Relaxed structures from a DFT study of Mg at the coincidence interface of Mo(110) with β-Si3N4(0001)

They can include metastable forms and reference structures, such as a clean host or a free molecule. Learned potentials proposed many of the starting structures, and made any amorphous part.

A periodic cell (MgMo89N64Si48), relaxed in r2SCAN with the first 43 atoms held:
202
Lattice="0 7.7175 0 -13.6428 0 0 -1.589 -1.1952 25.0863" pbc="T T T"
Mo -8.42 0.877 0.298
Mo -11.044 1.123 0.42
Mo -5.679 1.087 0.377
Mo -12.134 3.573 0.398
Mo -6.43 3.648 0.365
Mo -1.152 3.65 0.389
Mo -9.145 3.692 0.401
Mo -12.894 6.326 0.419
Mo -1.97 6.362 0.403
Mo -0.095 1.065 0.539
Mo -3.803 3.901 0.468
Mo -4.747 6.328 0.488
Mo -2.956 1.171 0.599
Mo -10.226 6.048 0.669
Mo -7.429 6.262 0.733
N -11.529 1.501 22.033
N -2.222 1.028 22.066
N -6.637 1.457 22.091
Si -14.833 2.458 22.116
N -9.056 4.964 22.099
N -4.761 5.199 22.065
N -13.46 5.405 22.12
Si -10.848 -0.092 22.189
Si -8.401 1.648 22.213
Si -4.013 3.615 22.18
N -2.261 3.849 22.215
Si -1.586 5.47 22.223
Si -7.99 6.339 22.232
N -9.079 0.025 22.329
N -4.514 -0.034 23.431
Si -12.052 2.371 23.426
N -13.751 2.521 23.428
Si -2.784 0.249 23.51
Si -5.623 1.343 23.496
Si -12.49 5.491 23.542
Si -5.175 6.053 23.508
N -11.491 -0.788 23.635
N -8.998 2.539 23.582
N -4.45 2.666 23.573
N -11.335 4.028 23.596
Si -9.538 4.213 23.588
N -6.906 6.341 23.62
N -2.11 6.243 23.74
Mo -10.159 2.354 2.575
Mo -7.416 2.398 2.598
Mo -0.175 4.973 2.602
Mo -11.987 7.513 2.64
Mo -6.505 -0.11 2.72
Mo -12.909 2.39 2.698
Mo -4.708 2.435 2.675
Mo -1.978 2.444 2.656
Mo -11.085 4.907 2.684
Mo -8.316 4.921 2.745
Mo -5.599 4.962 2.722
Mo -2.889 5.009 2.678
Mo -9.254 7.544 2.682
Mo -1.078 7.534 2.671
Mo -3.813 7.553 2.68
Mo -13.813 1.115 4.885
Mo -11.079 1.095 4.893
Mo -8.361 1.104 4.882
Mo -5.616 1.117 4.882
Mo -2.888 1.116 4.911
Mo -11.996 3.66 4.888
Mo -9.261 3.658 4.884
Mo -6.519 3.672 4.913
Mo -3.786 3.69 4.912
Mo -1.076 3.697 4.904
Mo -12.903 6.249 4.889
Mo -10.181 6.246 4.895
Mo -7.442 6.251 4.915
Mo -4.715 6.253 4.914
Mo -1.98 6.259 4.909
Mo -12.002 -0.185 7.116
Mo -9.26 -0.182 7.11
Mo -6.522 -0.182 7.143
Mo -3.801 -0.167 7.136
Mo -1.086 -0.18 7.137
Mo -12.913 2.394 7.122
Mo -10.175 2.382 7.104
Mo -7.436 2.401 7.109
Mo -4.7 2.404 7.128
Mo -1.989 2.401 7.138
Mo -13.811 4.954 7.142
Mo -11.092 4.954 7.115
Mo -8.363 4.962 7.113
Mo -5.609 4.974 7.134
Mo -2.896 4.981 7.146
Mo -11.09 1.122 9.32
Mo -8.351 1.104 9.32
Mo -5.651 1.055 9.298
Mo -9.263 3.672 9.328
Mo -6.55 3.682 9.289
Mo -10.18 6.216 9.342
Mo -7.436 6.228 9.346
Mo -12.902 6.256 9.332
Mo -2.909 1.091 9.374
Mo -13.826 1.168 9.353
Mo -11.966 3.65 9.37
Mo -3.809 3.691 9.387
Mo -1.098 3.702 9.394
Mo -1.995 6.288 9.369
Mo -4.735 6.244 9.462
Mo -9.224 -0.171 11.404
Mo -4.805 2.397 11.37
Mo -12.028 -0.147 11.475
Mo -7.443 2.398 11.48
Mo -13.563 4.957 11.518
Mo -1.082 -0.18 11.556
Mo -6.532 -0.094 11.631
Mo -12.916 2.348 11.592
Mo -10.214 2.342 11.586
Mo -8.323 4.846 11.551
Mo -11.028 5.002 11.577
Mo -2.001 2.251 11.682
Mo -5.719 5.001 11.668
Mg -2.818 5.077 11.747
Mo -3.891 0.053 11.779
N -2.39 0.693 13.129
N -2.366 3.678 13.317
N -6.783 1.324 13.443
N -11.547 1.416 13.358
Si -4.091 3.544 13.492
N -9.112 4.966 13.527
N -4.718 5.196 13.484
Si -10.904 -0.3 13.578
Si -8.526 1.585 13.576
Si -14.346 3.386 13.604
Si -8.017 6.332 13.578
Si -0.953 6.385 13.591
N -9.173 -0.048 13.663
N -13.58 5.001 13.809
N -4.592 0.011 14.708
Si -2.836 0.258 14.796
Si -5.694 1.403 14.827
Si -12.039 2.22 14.857
N -11.324 3.827 14.868
Si -9.581 4.059 14.907
Si -5.264 6.095 14.857
N -13.781 2.483 14.972
N -8.893 2.463 15.015
N -4.608 2.778 14.959
Si -12.38 5.181 15.049
N -7.012 6.272 14.994
N -1.951 6.468 14.981
N -11.432 6.645 15.037
N -2.328 1.092 16.279
N -11.594 1.389 16.34
N -6.615 1.425 16.342
Si -1.223 2.461 16.327
Si -4.037 3.673 16.348
N -2.268 3.889 16.273
N -4.763 5.284 16.334
Si -10.848 -0.2 16.433
N -9.091 -0.012 16.41
Si -8.371 1.6 16.42
N -9.1 4.891 16.381
Si -1.528 5.488 16.374
Si -8.034 6.291 16.415
N -13.411 5.283 16.456
N -4.557 0.015 17.735
Si -2.8 0.215 17.741
Si -5.606 1.434 17.77
Si -12.109 2.263 17.765
N -13.881 2.408 17.778
N -8.856 2.467 17.848
N -4.544 2.846 17.797
N -11.381 3.873 17.805
Si -9.614 4.059 17.821
Si -5.274 6.121 17.782
N -7.039 6.28 17.846
N -2.037 6.337 17.811
Si -12.423 5.293 17.876
N -11.359 6.7 17.878
N -2.284 1.032 19.201
N -11.601 1.437 19.213
N -6.592 1.463 19.225
Si -1.225 2.446 19.218
Si -4.028 3.672 19.249
N -2.268 3.868 19.234
N -4.788 5.265 19.223
Si -10.835 -0.153 19.298
N -9.076 0.022 19.324
Si -8.356 1.631 19.293
N -9.095 4.907 19.255
N -13.43 5.344 19.292
Si -1.56 5.482 19.275
Si -8.031 6.315 19.297
Si -2.798 0.192 20.647
Si -12.101 2.321 20.625
N -13.866 2.449 20.641
N -11.356 -0.965 20.749
N -4.559 0.004 20.675
Si -5.604 1.428 20.664
N -8.86 2.482 20.727
N -4.519 2.814 20.688
N -11.38 3.931 20.716
Si -9.602 4.087 20.706
Si -12.426 5.351 20.714
Si -5.276 6.105 20.67
N -7.034 6.31 20.732
N -2.073 6.306 20.729

A periodic cell (MgMo89N64Si48), relaxed in r2SCAN with the first 43 atoms held:
202
Lattice="0 7.7175 0 -13.6428 0 0 -1.589 -1.1952 25.0863" pbc="T T T"
Mo -8.42 0.877 0.298
Mo -11.044 1.123 0.42
Mo -5.679 1.087 0.377
Mo -12.134 3.573 0.398
Mo -6.43 3.648 0.365
Mo -1.152 3.65 0.389
Mo -9.145 3.692 0.401
Mo -12.894 6.326 0.419
Mo -1.97 6.362 0.403
Mo -0.095 1.065 0.539
Mo -3.803 3.901 0.468
Mo -4.747 6.328 0.488
Mo -2.956 1.171 0.599
Mo -10.226 6.048 0.669
Mo -7.429 6.262 0.733
N -11.529 1.501 22.033
N -2.222 1.028 22.066
N -6.637 1.457 22.091
Si -14.833 2.458 22.116
N -9.056 4.964 22.099
N -4.761 5.199 22.065
N -13.46 5.405 22.12
Si -10.848 -0.092 22.189
Si -8.401 1.648 22.213
Si -4.013 3.615 22.18
N -2.261 3.849 22.215
Si -1.586 5.47 22.223
Si -7.99 6.339 22.232
N -9.079 0.025 22.329
N -4.514 -0.034 23.431
Si -12.052 2.371 23.426
N -13.751 2.521 23.428
Si -2.784 0.249 23.51
Si -5.623 1.343 23.496
Si -12.49 5.491 23.542
Si -5.175 6.053 23.508
N -11.491 -0.788 23.635
N -8.998 2.539 23.582
N -4.45 2.666 23.573
N -11.335 4.028 23.596
Si -9.538 4.213 23.588
N -6.906 6.341 23.62
N -2.11 6.243 23.74
Mo -10.156 2.357 2.579
Mo -7.412 2.402 2.602
Mo -0.17 4.976 2.603
Mo -11.984 7.516 2.644
Mo -6.506 -0.107 2.721
Mo -12.903 2.392 2.697
Mo -4.708 2.439 2.673
Mo -1.973 2.446 2.657
Mo -11.08 4.91 2.686
Mo -8.316 4.926 2.747
Mo -5.596 4.967 2.722
Mo -2.886 5.012 2.675
Mo -9.252 7.549 2.684
Mo -1.074 7.538 2.668
Mo -3.811 7.556 2.679
Mo -13.803 1.116 4.888
Mo -11.073 1.104 4.902
Mo -8.358 1.109 4.888
Mo -5.608 1.125 4.888
Mo -2.883 1.119 4.902
Mo -11.994 3.668 4.894
Mo -9.257 3.666 4.895
Mo -6.52 3.677 4.911
Mo -3.782 3.695 4.905
Mo -1.07 3.701 4.9
Mo -12.895 6.25 4.886
Mo -10.175 6.251 4.905
Mo -7.434 6.259 4.916
Mo -4.711 6.258 4.913
Mo -1.974 6.266 4.906
Mo -11.987 -0.165 7.123
Mo -9.247 -0.176 7.115
Mo -6.527 -0.168 7.145
Mo -3.784 -0.167 7.135
Mo -1.072 -0.158 7.129
Mo -12.898 2.415 7.122
Mo -10.163 2.399 7.108
Mo -7.422 2.406 7.114
Mo -4.692 2.409 7.117
Mo -1.978 2.417 7.129
Mo -13.799 4.98 7.15
Mo -11.088 4.968 7.133
Mo -8.357 4.967 7.125
Mo -5.596 4.98 7.138
Mo -2.883 4.996 7.143
Mo -11.086 1.12 9.329
Mo -8.35 1.133 9.333
Mo -5.625 1.06 9.309
Mo -9.253 3.693 9.339
Mo -6.524 3.696 9.283
Mo -12.894 6.272 9.33
Mo -2.897 1.101 9.361
Mo -13.836 1.166 9.354
Mo -11.946 3.659 9.395
Mo -3.782 3.705 9.383
Mo -1.086 3.725 9.366
Mo -10.167 6.246 9.365
Mo -7.415 6.229 9.354
Mo -4.723 6.251 9.418
Mo -2.001 6.276 9.411
Mo -9.126 -0.163 11.374
Mo -4.744 2.418 11.371
Mo -1.062 -0.179 11.543
Mo -12.044 -0.08 11.491
Mo -7.37 2.426 11.5
Mo -8.284 4.834 11.543
Mo -13.596 4.997 11.49
Mo -6.458 -0.097 11.62
Mo -13.031 2.361 11.56
Mo -10.998 5.223 11.626
Mo -3.792 -0.048 11.734
Mo -2.045 2.301 11.716
Mo -5.662 5.045 11.656
Mo -2.872 4.994 11.656
Mg -10.257 2.434 11.771
N -2.359 0.684 13.131
N -11.612 1.332 13.374
N -6.714 1.295 13.447
N -2.36 3.651 13.363
Si -4.103 3.509 13.505
N -9.189 4.983 13.494
N -4.66 5.175 13.504
Si -1.332 6.105 13.468
Si -10.873 -0.322 13.586
N -9.144 -0.041 13.641
Si -8.427 1.562 13.575
Si -14.306 3.358 13.601
Si -8.013 6.303 13.559
N -13.65 5.003 13.784
N -4.579 -0.005 14.742
Si -2.827 0.249 14.805
Si -5.666 1.38 14.849
Si -12.062 2.179 14.845
N -11.361 3.811 14.823
Si -9.614 4.057 14.889
Si -5.244 6.084 14.863
N -13.792 2.465 14.983
N -8.89 2.462 14.982
N -4.599 2.759 14.983
Si -12.424 5.191 15.011
N -7.009 6.24 14.977
N -2.017 6.436 14.998
N -11.427 6.625 15.034
N -2.322 1.08 16.286
N -11.594 1.379 16.338
N -6.62 1.414 16.344
Si -1.228 2.454 16.336
N -2.271 3.879 16.289
N -4.771 5.268 16.346
Si -10.853 -0.214 16.428
N -9.093 -0.021 16.395
Si -8.378 1.595 16.406
Si -4.037 3.664 16.362
N -9.112 4.881 16.364
N -13.423 5.285 16.444
Si -1.541 5.484 16.379
Si -8.037 6.278 16.401
N -4.563 0.008 17.743
Si -2.806 0.207 17.746
Si -5.612 1.426 17.775
Si -12.111 2.257 17.76
N -13.882 2.404 17.782
N -8.861 2.461 17.837
N -4.547 2.835 17.808
N -11.386 3.867 17.791
Si -9.621 4.054 17.811
Si -5.279 6.112 17.785
N -7.046 6.271 17.837
N -2.042 6.332 17.818
Si -12.429 5.288 17.862
N -11.362 6.693 17.876
N -2.286 1.029 19.203
N -11.602 1.434 19.212
N -6.598 1.459 19.228
Si -1.227 2.442 19.221
N -2.271 3.864 19.241
N -9.098 4.901 19.248
N -4.793 5.259 19.227
Si -10.84 -0.157 19.294
N -9.08 0.018 19.318
Si -8.361 1.628 19.288
Si -4.031 3.667 19.255
N -13.431 5.339 19.286
Si -1.561 5.478 19.278
Si -8.035 6.311 19.291
Si -2.799 0.19 20.649
Si -12.101 2.319 20.623
N -13.866 2.447 20.642
N -11.358 -0.967 20.749
N -4.561 0.001 20.678
Si -5.607 1.425 20.664
N -8.861 2.48 20.725
N -4.522 2.811 20.693
N -11.381 3.93 20.712
Si -9.603 4.085 20.703
Si -12.427 5.35 20.71
Si -5.279 6.103 20.67
N -7.038 6.308 20.729
N -2.073 6.304 20.731

A slab (MgMo90N64Si48), relaxed in r2SCAN with the first 43 atoms held:
203
Lattice="0 7.7175 0 -13.6428 0 0 0 0 36.51" pbc="T T F"
N -2.222 1.028 15.489
N -11.529 1.501 15.456
N -6.637 1.457 15.515
Si -1.19 2.458 15.539
N -9.056 4.964 15.523
N -4.761 5.199 15.489
N -13.46 5.405 15.544
Si -8.401 1.648 15.637
Si -4.013 3.615 15.604
N -2.261 3.849 15.639
Si -1.586 5.47 15.646
Si -10.848 7.625 15.613
Si -7.99 6.339 15.655
N -9.079 0.025 15.752
Si -12.052 2.371 16.849
Si -2.784 0.249 16.934
Si -5.623 1.343 16.92
N -0.108 2.521 16.851
Si -5.175 6.053 16.932
N -4.514 7.683 16.855
N -8.998 2.539 17.006
N -4.45 2.666 16.996
N -11.335 4.028 17.02
Si -9.538 4.213 17.011
Si -12.49 5.491 16.966
N -6.906 6.341 17.044
N -11.491 6.929 17.059
N -2.11 6.243 17.164
Mo -10.009 7.399 18.808
Mo -0.08 2.378 18.908
Mo -10.734 2.497 18.911
Mo -8.019 2.453 18.875
Mo -2.741 2.455 18.899
Mo -0.84 5.131 18.929
Mo -3.559 5.167 18.913
Mo -12.633 7.645 18.93
Mo -7.268 7.608 18.887
Mo -5.392 2.706 18.978
Mo -6.336 5.132 18.998
Mo -1.684 7.586 19.049
Mo -4.545 7.692 19.109
Mo -11.815 4.852 19.179
Mo -9.018 5.067 19.243
Mg -0.141 0.863 6.638
N -9.209 0.069 6.702
N -2.471 4.289 6.671
Si -11.146 7.494 6.665
N -5.057 5.375 6.811
N -1.932 7.689 6.78
N -11.85 1.349 6.896
N -6.743 1.545 6.897
N -9.158 4.946 6.928
Si -8.334 1.463 7.147
Si -4.127 4.099 7.053
Si -1.737 6.013 7.099
Si -8.404 6.346 7.144
N -0.237 5.129 7.332
Si -1.228 3.773 7.751
N -4.653 0.089 8.215
Si -5.7 1.508 8.192
N -4.492 2.873 8.219
Si -5.44 6.197 8.212
Si -2.912 0.076 8.3
Si -12.049 2.291 8.255
N -0.311 2.419 8.28
N -11.459 3.918 8.272
Si -9.673 4.111 8.27
N -9.034 2.451 8.371
Si -12.483 5.323 8.402
N -7.176 6.432 8.371
N -11.484 6.719 8.361
N -2.398 6.206 8.683
N -2.158 3.799 9.512
N -2.317 0.965 9.736
N -6.627 1.552 9.75
Si -4.117 3.709 9.712
N -4.926 5.265 9.722
N -9.156 0.04 9.78
N -11.667 1.455 9.757
Si -8.414 1.655 9.816
Si -1.217 2.27 9.8
N -9.152 4.9 9.797
Si -8.126 6.329 9.838
Si -10.929 7.567 9.762
N -13.446 5.362 9.906
Si -1.548 5.484 9.935
N -4.603 0.001 11.176
Si -2.857 0.158 11.216
Si -5.63 1.446 11.168
Si -12.104 2.293 11.2
N -0.248 2.372 11.21
N -4.5 2.84 11.164
N -11.411 3.905 11.244
Si -9.646 4.086 11.239
Si -5.345 6.111 11.19
N -8.893 2.491 11.261
Si -12.426 5.339 11.298
N -7.097 6.316 11.25
N -2.095 6.284 11.344
N -11.383 6.749 11.263
N -2.3 1.011 12.634
N -11.601 1.459 12.638
N -6.596 1.495 12.634
N -2.27 3.851 12.628
N -4.832 5.248 12.627
N -9.088 0.042 12.73
Si -8.369 1.651 12.702
Si -1.239 2.42 12.656
Si -4.039 3.673 12.652
N -9.116 4.921 12.68
N -13.43 5.352 12.729
Si -8.059 6.331 12.719
Si -10.846 7.584 12.696
Si -1.551 5.459 12.764
Si -2.815 0.185 14.091
Si -5.613 1.43 14.082
Si -12.097 2.327 14.056
N -0.227 2.446 14.06
N -8.86 2.489 14.147
N -4.516 2.813 14.095
N -11.382 3.936 14.148
Si -9.605 4.091 14.132
Si -12.417 5.359 14.144
Si -5.292 6.096 14.09
N -7.046 6.316 14.145
N -4.571 7.714 14.096
N -2.09 6.296 14.179
N -11.356 6.764 14.158
Mo -11.741 1.159 21.086
Mo -9.004 1.204 21.109
Mo -1.758 3.778 21.105
Mo -13.568 6.319 21.148
Mo -6.293 1.243 21.184
Mo -3.562 1.247 21.162
Mo -0.847 1.195 21.207
Mo -12.668 3.711 21.193
Mo -7.189 3.772 21.231
Mo -4.474 3.815 21.184
Mo -10.84 6.349 21.19
Mo -2.661 6.34 21.18
Mo -8.093 6.415 21.231
Mo -5.403 6.363 21.187
Mo -9.903 3.727 21.253
Mo -13.572 2.467 23.394
Mo -10.839 2.471 23.404
Mo -8.105 2.482 23.422
Mo -5.372 2.496 23.407
Mo -2.655 2.501 23.402
Mo -11.758 5.057 23.41
Mo -9.028 5.066 23.43
Mo -6.298 5.062 23.419
Mo -3.564 5.07 23.401
Mo -0.834 5.053 23.394
Mo -12.654 7.621 23.406
Mo -9.942 7.639 23.399
Mo -7.204 7.645 23.4
Mo -4.472 7.642 23.413
Mo -1.747 7.635 23.392
Mo -11.752 1.2 25.629
Mo -9.021 1.204 25.642
Mo -6.292 1.209 25.641
Mo -3.56 1.207 25.629
Mo -0.834 1.204 25.624
Mo -12.659 3.773 25.632
Mo -9.933 3.774 25.634
Mo -7.2 3.779 25.643
Mo -4.471 3.781 25.641
Mo -1.743 3.776 25.627
Mo -13.572 6.348 25.63
Mo -10.841 6.35 25.643
Mo -2.651 6.35 25.633
Mo -8.114 6.354 25.645
Mo -5.381 6.358 25.639
Mo -13.569 2.49 27.871
Mo -10.842 2.493 27.879
Mo -8.114 2.492 27.879
Mo -5.379 2.49 27.878
Mo -2.651 2.49 27.873
Mo -11.752 5.062 27.874
Mo -9.021 5.067 27.882
Mo -6.292 5.064 27.88
Mo -3.562 5.063 27.875
Mo -0.834 5.063 27.875
Mo -12.661 7.637 27.875
Mo -9.935 7.636 27.878
Mo -7.202 7.639 27.881
Mo -4.473 7.635 27.877
Mo -1.746 7.636 27.874
Mo -11.754 1.207 30.003
Mo -9.023 1.208 30.005
Mo -6.291 1.204 30.003
Mo -3.56 1.207 30.005
Mo -0.835 1.207 30.003
Mo -12.658 3.779 30.005
Mo -9.935 3.778 30.005
Mo -7.2 3.78 30.004
Mo -4.468 3.779 30.003
Mo -1.74 3.779 29.999
Mo -8.115 6.349 30.005
Mo -13.57 6.35 30.002
Mo -10.842 6.353 30.007
Mo -5.381 6.352 30.004
Mo -2.653 6.353 30.001

A slab (MgMo90N64Si48), relaxed in r2SCAN with the first 43 atoms held:
203
Lattice="0 7.7175 0 -13.6428 0 0 0 0 36.51" pbc="T T F"
N -2.222 1.028 15.489
N -11.529 1.501 15.456
N -6.637 1.457 15.515
Si -1.19 2.458 15.539
N -9.056 4.964 15.523
N -4.761 5.199 15.489
N -13.46 5.405 15.544
Si -8.401 1.648 15.637
Si -4.013 3.615 15.604
N -2.261 3.849 15.639
Si -1.586 5.47 15.646
Si -10.848 7.625 15.613
Si -7.99 6.339 15.655
N -9.079 0.025 15.752
Si -12.052 2.371 16.849
Si -2.784 0.249 16.934
Si -5.623 1.343 16.92
N -0.108 2.521 16.851
Si -5.175 6.053 16.932
N -4.514 7.683 16.855
N -8.998 2.539 17.006
N -4.45 2.666 16.996
N -11.335 4.028 17.02
Si -9.538 4.213 17.011
Si -12.49 5.491 16.966
N -6.906 6.341 17.044
N -11.491 6.929 17.059
N -2.11 6.243 17.164
Mo -10.009 7.399 18.808
Mo -0.08 2.378 18.908
Mo -10.734 2.497 18.911
Mo -8.019 2.453 18.875
Mo -2.741 2.455 18.899
Mo -0.84 5.131 18.929
Mo -3.559 5.167 18.913
Mo -12.633 7.645 18.93
Mo -7.268 7.608 18.887
Mo -5.392 2.706 18.978
Mo -6.336 5.132 18.998
Mo -1.684 7.586 19.049
Mo -4.545 7.692 19.109
Mo -11.815 4.852 19.179
Mo -9.018 5.067 19.243
Mg -4.364 7.299 6.116
Si -4.229 3.812 6.597
N -2.401 7.508 6.587
N -2.392 4.308 6.664
N -9.122 7.707 6.71
N -4.9 5.437 6.824
N -6.642 1.319 6.883
N -11.568 1.421 6.882
N -9.174 4.907 6.9
Si -10.812 0.036 7.149
Si -8.23 1.43 7.143
Si -1.769 5.975 7.055
N -0.087 5.215 7.152
Si -8.304 6.225 7.167
Si -0.946 3.739 7.277
N -4.64 0.059 8.207
Si -12.113 2.262 8.231
N -4.567 2.915 8.248
Si -2.855 0.061 8.3
Si -5.631 1.536 8.253
N -8.921 2.427 8.347
N -0.266 2.54 8.267
N -11.432 3.882 8.257
Si -9.661 4.056 8.266
Si -5.371 6.103 8.292
Si -12.474 5.288 8.377
N -7.133 6.332 8.399
N -11.389 6.686 8.36
N -2.167 6.278 8.682
N -2.311 1.02 9.695
N -11.69 1.421 9.746
Si -1.272 2.404 9.743
Si -4.071 3.699 9.702
N -2.267 3.836 9.723
N -9.14 0.017 9.764
N -6.613 1.511 9.764
Si -8.367 1.63 9.832
N -9.145 4.864 9.786
N -4.865 5.28 9.757
Si -10.91 7.564 9.84
N -13.41 5.33 9.87
Si -8.107 6.285 9.86
Si -1.537 5.426 9.953
N -4.577 0.015 11.167
Si -2.815 0.184 11.19
Si -5.605 1.457 11.192
Si -12.141 2.276 11.191
N -0.263 2.408 11.175
N -4.535 2.855 11.186
N -11.402 3.874 11.235
Si -9.645 4.058 11.243
Si -5.309 6.124 11.208
N -8.884 2.466 11.254
Si -12.427 5.299 11.289
N -7.083 6.3 11.258
N -2.055 6.314 11.339
N -11.372 6.716 11.274
N -2.293 1.031 12.626
N -11.618 1.44 12.628
N -6.599 1.475 12.643
Si -1.24 2.444 12.64
N -4.817 5.261 12.639
N -9.091 0.028 12.721
Si -8.361 1.635 12.709
Si -4.038 3.674 12.655
N -2.273 3.866 12.672
N -9.111 4.906 12.672
N -13.426 5.34 12.718
Si -8.052 6.318 12.726
Si -10.849 7.574 12.713
Si -1.557 5.472 12.763
N -4.567 0.003 14.095
Si -2.807 0.196 14.081
Si -5.609 1.432 14.088
Si -12.105 2.321 14.053
N -0.226 2.448 14.053
N -8.863 2.481 14.142
N -4.523 2.816 14.101
N -11.38 3.929 14.14
Si -9.606 4.086 14.134
Si -12.422 5.348 14.142
Si -5.283 6.102 14.096
N -7.044 6.313 14.147
N -2.08 6.31 14.181
N -11.357 6.754 14.161
Mo -11.741 1.158 21.086
Mo -9.004 1.203 21.109
Mo -1.758 3.777 21.105
Mo -13.568 6.318 21.148
Mo -6.293 1.242 21.184
Mo -3.562 1.246 21.162
Mo -0.847 1.194 21.207
Mo -12.668 3.71 21.193
Mo -7.19 3.771 21.231
Mo -4.474 3.814 21.184
Mo -10.84 6.348 21.19
Mo -2.662 6.339 21.179
Mo -8.093 6.414 21.231
Mo -5.404 6.362 21.187
Mo -9.903 3.727 21.253
Mo -13.573 2.466 23.394
Mo -10.839 2.469 23.404
Mo -8.106 2.481 23.422
Mo -5.372 2.494 23.407
Mo -2.655 2.499 23.402
Mo -11.758 5.056 23.41
Mo -9.029 5.065 23.43
Mo -6.299 5.06 23.419
Mo -3.564 5.068 23.401
Mo -0.835 5.052 23.394
Mo -12.654 7.619 23.406
Mo -9.943 7.637 23.399
Mo -7.205 7.644 23.4
Mo -4.472 7.641 23.413
Mo -1.747 7.633 23.392
Mo -11.753 1.197 25.629
Mo -9.022 1.201 25.642
Mo -6.293 1.207 25.641
Mo -3.561 1.204 25.629
Mo -0.835 1.202 25.624
Mo -12.66 3.77 25.631
Mo -9.934 3.771 25.634
Mo -7.201 3.776 25.643
Mo -4.472 3.779 25.641
Mo -1.744 3.773 25.627
Mo -13.573 6.345 25.63
Mo -10.842 6.347 25.643
Mo -2.652 6.347 25.633
Mo -8.115 6.351 25.645
Mo -5.382 6.355 25.639
Mo -13.571 2.486 27.87
Mo -10.843 2.49 27.879
Mo -8.116 2.489 27.879
Mo -5.381 2.487 27.878
Mo -2.653 2.487 27.873
Mo -11.753 5.059 27.873
Mo -9.022 5.064 27.882
Mo -6.293 5.06 27.88
Mo -3.564 5.06 27.875
Mo -0.836 5.06 27.875
Mo -12.663 7.634 27.875
Mo -9.936 7.633 27.878
Mo -7.203 7.636 27.881
Mo -4.474 7.631 27.877
Mo -1.747 7.632 27.874
Mo -11.756 1.203 30.003
Mo -9.025 1.204 30.005
Mo -6.293 1.201 30.003
Mo -3.561 1.203 30.005
Mo -0.836 1.204 30.003
Mo -12.66 3.776 30.005
Mo -9.936 3.774 30.005
Mo -7.201 3.776 30.004
Mo -4.469 3.775 30.003
Mo -1.742 3.776 29.999
Mo -13.572 6.347 30.002
Mo -10.843 6.35 30.007
Mo -8.116 6.346 30.005
Mo -5.383 6.348 30.004
Mo -2.654 6.349 30.001
